Relaxed structures: Im-3m Ta(110) on Cmcm YGe3(010)

6 cells of Ta(110) on 3 of YGe3(010), with [1-1-1] along [101]; the film is strained by +4.0% and −2.6% in the plane and −0.5% along its normal. The learned potential PET-MAD placed the film on the substrate, for up to three pairs of terminations. DFT then relaxed up to 6 Å on each side of the interface, with the rest of the substrate held and the rest of the film rigid, and the same atoms of each slab alone.

The interface (Ge36Ta30Y12), relaxed in r2SCAN+rVV10:
78
Lattice="3.8862 3.9983 0 -7.7725 3.9983 0 0 0 43.2" pbc="T T F"
Ge -2.914 1.987 6.591
Ge 0.972 1.987 6.591
Ge -4.83 4.003 6.612
Ge -0.944 4.003 6.612
Ge 2.942 4.003 6.612
Ge -2.914 5.985 6.591
Y -0.972 1.996 9.058
Y -4.859 5.995 9.058
Y -0.973 5.995 9.058
Ge -6.801 3.995 9.933
Ge -2.915 3.995 9.933
Ge 0.971 3.995 9.933
Ge -4.858 3.998 11.543
Ge -0.972 3.998 11.543
Ge 2.915 3.998 11.543
Y -2.915 1.999 12.507
Y 0.972 1.999 12.507
Y -2.915 5.997 12.507
Ge -6.801 3.998 14.749
Ge -2.915 3.998 14.749
Ge 0.972 3.998 14.749
Ge -0.972 1.999 14.794
Ge -4.858 5.997 14.794
Ge -0.972 5.997 14.794
Ge -6.801 3.998 17.218
Ge -2.915 3.998 17.218
Ge 0.972 3.998 17.218
Ge -0.972 1.999 17.263
Ge -4.858 5.997 17.263
Ge -0.972 5.997 17.263
Y -4.858 3.998 19.505
Y -0.972 3.998 19.505
Y 2.915 3.998 19.505
Ge -2.915 1.999 20.469
Ge 0.972 1.999 20.469
Ge -2.915 5.997 20.469
Ge -0.978 1.983 22.049
Ge -0.966 6.014 22.049
Ge -4.858 5.998 22.058
Y -6.801 3.998 23.028
Y -2.888 4.013 23.014
Y 0.944 3.984 23.014
Ge 0.828 1.934 25.319
Ge -2.915 2 25.346
Ge 2.781 3.921 25.341
Ge -0.971 4 25.344
Ge -4.727 4.072 25.339
Ge -2.776 6.063 25.319
Ta 0.723 3.733 27.449
Ta -2.665 4.267 27.449
Ta -1.217 1.739 27.461
Ta -0.725 6.261 27.461
Ta -5.832 5.006 27.575
Ta -3.88 6.996 27.578
Ta 0.316 1.343 29.817
Ta -2.914 2.001 29.785
Ta 2.255 3.348 29.815
Ta -0.971 4.001 29.784
Ta -4.198 4.654 29.815
Ta -2.258 6.659 29.819
Ta -1.295 1.669 32.112
Ta -4.533 2.335 32.112
Ta 0.648 3.668 32.112
Ta -2.59 4.335 32.112
Ta -5.829 5.001 32.112
Ta -3.886 7 32.112
Ta 0.325 1.339 34.463
Ta -2.914 2.005 34.463
Ta 2.268 3.338 34.463
Ta -0.971 4.004 34.463
Ta -4.209 4.671 34.463
Ta -2.266 6.67 34.463
Ta -1.296 1.671 36.654
Ta -4.534 2.338 36.654
Ta 0.647 3.671 36.654
Ta -2.591 4.337 36.654
Ta -5.83 5.003 36.654
Ta -3.887 7.002 36.654

The strained slab of Im-3m Ta(110) alone (Ta30), relaxed in r2SCAN+rVV10:
30
Lattice="3.8862 3.9983 0 -7.7725 3.9983 0 0 0 22.4" pbc="T T F"
Ta -1.297 1.666 6.656
Ta 0.645 3.666 6.657
Ta -2.593 4.332 6.657
Ta -5.832 4.999 6.656
Ta -0.65 6.331 6.656
Ta -3.887 6.997 6.656
Ta 0.322 1.333 8.869
Ta -2.916 1.999 8.869
Ta 2.265 3.332 8.869
Ta -0.974 3.998 8.869
Ta -4.212 4.665 8.869
Ta -2.269 6.664 8.87
Ta -1.297 1.665 11.2
Ta 0.646 3.664 11.2
Ta -2.593 4.331 11.2
Ta -5.831 4.997 11.2
Ta -0.65 6.33 11.2
Ta -3.888 6.996 11.2
Ta 0.322 1.335 13.551
Ta -2.916 2.001 13.551
Ta 2.265 3.334 13.551
Ta -0.973 4 13.551
Ta -4.212 4.667 13.551
Ta -2.269 6.666 13.551
Ta -1.299 1.668 15.743
Ta -4.537 2.334 15.743
Ta 0.644 3.667 15.743
Ta -2.594 4.333 15.743
Ta -5.832 5 15.743
Ta -3.889 6.999 15.743

The interface (Ge36Ta30Y12), relaxed in r2SCAN+rVV10:
78
Lattice="3.8862 3.9983 0 -7.7725 3.9983 0 0 0 43.2" pbc="T T F"
Y -4.86 4.001 6.795
Y -0.974 4.001 6.795
Y 2.912 4.001 6.795
Ge -2.916 2 7.312
Ge 0.97 2 7.312
Ge -2.916 5.998 7.312
Ge -0.97 1.999 9.027
Ge -4.857 5.997 9.027
Ge -0.97 5.997 9.027
Y -6.8 3.997 10.013
Y -2.914 3.997 10.013
Y 0.972 3.997 10.013
Ge -2.915 1.999 12.229
Ge 0.972 1.999 12.229
Ge -2.915 5.997 12.229
Ge -4.858 3.998 12.275
Ge -0.972 3.998 12.275
Ge 2.915 3.998 12.275
Ge -2.915 1.999 14.698
Ge 0.972 1.999 14.698
Ge -4.858 3.998 14.744
Ge -0.972 3.998 14.744
Ge 2.915 3.998 14.744
Ge -2.915 5.997 14.698
Y -0.972 1.999 16.986
Y -4.858 5.997 16.986
Y -0.972 5.997 16.986
Ge -6.801 3.998 17.95
Ge -2.915 3.998 17.95
Ge 0.972 3.998 17.95
Ge -4.858 3.998 19.546
Ge -0.972 3.998 19.546
Ge 2.915 3.998 19.546
Y -2.915 1.999 20.51
Y 0.972 1.999 20.51
Y -2.915 5.997 20.51
Ge -0.921 2.095 22.745
Ge -6.803 4.005 22.725
Ge -2.956 3.974 22.713
Ge 1.024 4.038 22.715
Ge -1.021 5.925 22.744
Ge -4.856 6.006 22.755
Ge -0.835 2.121 25.202
Ge -3.061 3.889 25.188
Ge -6.806 4.007 25.205
Ge 1.124 4.136 25.193
Ge -1.104 5.903 25.198
Ge -4.862 6.004 25.218
Ta 1.193 2.252 27.219
Ta -5.099 3.748 27.222
Ta 3.142 4.245 27.22
Ta -3.153 5.743 27.222
Ta -1.962 2.987 27.389
Ta -0.021 4.983 27.388
Ta -0.32 2.645 29.625
Ta -3.592 3.336 29.628
Ta -6.813 3.991 29.583
Ta 1.623 4.643 29.625
Ta -1.649 5.333 29.627
Ta -4.87 5.99 29.591
Ta 1.283 2.323 31.913
Ta -1.956 2.989 31.913
Ta -5.194 3.656 31.913
Ta 3.226 4.322 31.913
Ta -0.013 4.988 31.913
Ta -3.251 5.655 31.913
Ta -0.336 2.659 34.264
Ta -3.575 3.325 34.264
Ta -6.813 3.992 34.264
Ta 1.607 4.658 34.264
Ta -1.631 5.324 34.264
Ta -4.87 5.991 34.264
Ta 1.282 2.325 36.455
Ta -1.957 2.992 36.455
Ta -5.195 3.658 36.455
Ta 3.225 4.324 36.455
Ta -0.014 4.991 36.455
Ta -3.252 5.657 36.455
